Relaxed structures: Fm-3m K2Te(110) on Pnma Sb2Se3(100)

2 cells of K2Te(110) on 2 of Sb2Se3(100), with [001] along [010]; the film is strained by +1.2% and −1.8% in the plane and +0.2% along its normal. The learned potential PET-MAD placed the film on the substrate, for up to three pairs of terminations. DFT then relaxed up to 6 Å on each side of the interface, with the rest of the substrate held and the rest of the film rigid, and the same atoms of each slab alone.

The interface (28 K, 32 Sb, 48 Se and 14 Te atoms), relaxed in r2SCAN+rVV10:
122
Lattice="7.983 0 0 0 11.6356 0 0 0 56" pbc="T T F"
Se 0.994 2.22 6.783
Se 4.985 2.22 6.783
Se 2.988 5.281 7.601
Se 6.979 5.281 7.601
Sb 2.986 0.526 7.655
Sb 6.977 0.526 7.655
Sb 0.992 4.043 8.845
Sb 4.984 4.043 8.845
Se 0.997 10.084 8.779
Se 4.989 10.084 8.779
Sb 2.988 7.879 9.762
Sb 6.979 7.879 9.762
Se 2.992 1.492 10.033
Se 6.983 1.492 10.033
Se 0.994 6.416 10.864
Se 4.985 6.416 10.864
Sb 0.993 11.212 11.108
Sb 4.984 11.212 11.108
Se 2.994 9.385 11.933
Se 6.985 9.385 11.933
Se 0.998 3.567 12.887
Se 4.989 3.567 12.887
Sb 2.994 5.378 13.666
Sb 6.985 5.378 13.666
Se 2.994 0.633 13.879
Se 6.985 0.633 13.879
Se 0.998 7.304 14.768
Se 4.989 7.304 14.768
Sb 0.998 1.996 15.049
Sb 4.989 1.996 15.049
Sb 2.994 9.64 15.768
Sb 6.985 9.64 15.768
Se 2.994 4.331 16.048
Se 6.985 4.331 16.048
Se 0.998 11.002 16.938
Se 4.989 11.002 16.938
Sb 0.998 6.258 17.15
Sb 4.989 6.258 17.15
Se 2.994 8.068 17.929
Se 6.985 8.068 17.929
Se 0.998 2.251 18.884
Se 4.989 2.251 18.884
Sb 2.994 0.44 19.663
Sb 6.985 0.44 19.663
Se 2.994 5.184 19.875
Se 6.985 5.184 19.875
Se 0.998 10.149 20.765
Se 4.989 10.149 20.765
Sb 0.998 3.822 21.045
Sb 4.989 3.822 21.045
Sb 2.994 7.814 21.764
Sb 6.985 7.814 21.764
Se 2.994 1.487 22.045
Se 6.985 1.487 22.045
Se 0.998 6.451 22.934
Se 4.989 6.451 22.934
Sb 0.998 11.196 23.146
Sb 4.989 11.196 23.146
Se 2.994 9.385 23.926
Se 6.985 9.385 23.926
Se 0.975 3.635 24.839
Se 5.057 3.644 24.895
Sb 7.014 5.412 25.698
Sb 3.123 5.67 25.792
Se 7.001 0.634 25.906
Se 3.039 0.715 25.86
Se 4.979 7.373 26.748
Se 1.061 7.344 26.81
Sb 4.969 2.114 27.012
Sb 1.065 2.189 26.97
Sb 7.025 10.07 27.663
Sb 3.075 9.838 27.832
Se 3.027 4.286 28.048
Se 7.043 4.341 28.114
Se 1.016 11.141 29.065
Sb 0.944 6.311 29.17
Se 5.073 11.083 29.152
Sb 4.876 6.302 29.368
Se 6.993 8.018 29.918
Se 3 8.163 29.909
K 5.659 2.722 31.663
K 1.608 3.05 31.727
K 1.003 9.623 31.989
Te 3.851 5.596 32.152
Te 3.427 0.316 32.303
K 5.065 8.994 32.359
Te 7.597 3.164 34.745
K 1.583 6.093 34.803
K 5.544 0.344 34.996
K 5.68 5.976 35.01
Te 7.471 8.984 34.962
K 1.476 0.293 35.069
Te 3.529 0.266 37.802
K 1.534 3.175 37.802
K 5.525 3.175 37.802
Te 3.529 6.084 37.802
K 1.534 8.992 37.802
K 5.525 8.992 37.802
K 1.534 0.266 40.682
K 5.525 0.266 40.682
Te 7.521 3.175 40.682
K 1.534 6.084 40.682
K 5.525 6.084 40.682
Te 7.521 8.992 40.682
Te 3.529 0.266 43.563
K 1.534 3.175 43.563
K 5.525 3.175 43.563
Te 3.529 6.084 43.563
K 1.534 8.992 43.563
K 5.525 8.992 43.563
K 1.515 0.267 46.395
K 5.539 0.27 46.4
K 1.515 6.085 46.395
K 5.539 6.088 46.4
Te 7.514 3.179 46.488
Te 7.514 8.997 46.488
Te 3.519 0.274 49.184
K 1.681 3.187 49.235
K 5.352 3.18 49.226
Te 3.519 6.092 49.184
K 1.681 9.005 49.235
K 5.352 8.998 49.226

The strained slab of Fm-3m K2Te(110) alone (28 K and 14 Te atoms), relaxed in r2SCAN+rVV10:
42
Lattice="7.983 0 0 0 11.6356 0 0 0 30.24" pbc="T T F"
Te 3.517 0.268 6.619
K 1.68 3.181 6.568
K 5.351 3.174 6.577
Te 3.517 6.086 6.619
K 1.68 8.999 6.568
K 5.351 8.992 6.577
Te 7.513 3.173 9.316
Te 7.513 8.991 9.316
K 1.513 0.262 9.406
K 5.538 0.264 9.402
K 1.513 6.079 9.406
K 5.538 6.082 9.402
Te 3.528 0.26 12.239
K 1.532 3.169 12.239
K 5.524 3.169 12.239
Te 3.528 6.077 12.239
K 1.532 8.986 12.239
K 5.524 8.986 12.239
K 1.532 0.26 15.12
K 5.524 0.26 15.12
Te 7.519 3.169 15.12
K 1.532 6.077 15.12
K 5.524 6.077 15.12
Te 7.519 8.986 15.12
Te 3.528 0.26 18
K 1.532 3.169 18
K 5.524 3.169 18
Te 3.528 6.077 18
K 1.532 8.986 18
K 5.524 8.986 18
K 1.513 0.261 20.832
K 5.538 0.264 20.837
K 1.513 6.079 20.832
K 5.538 6.082 20.837
Te 7.513 3.173 20.925
Te 7.513 8.991 20.925
Te 3.518 0.268 23.621
Te 3.518 6.086 23.621
K 1.68 3.181 23.672
K 5.351 3.174 23.663
K 1.68 8.998 23.672
K 5.351 8.992 23.663
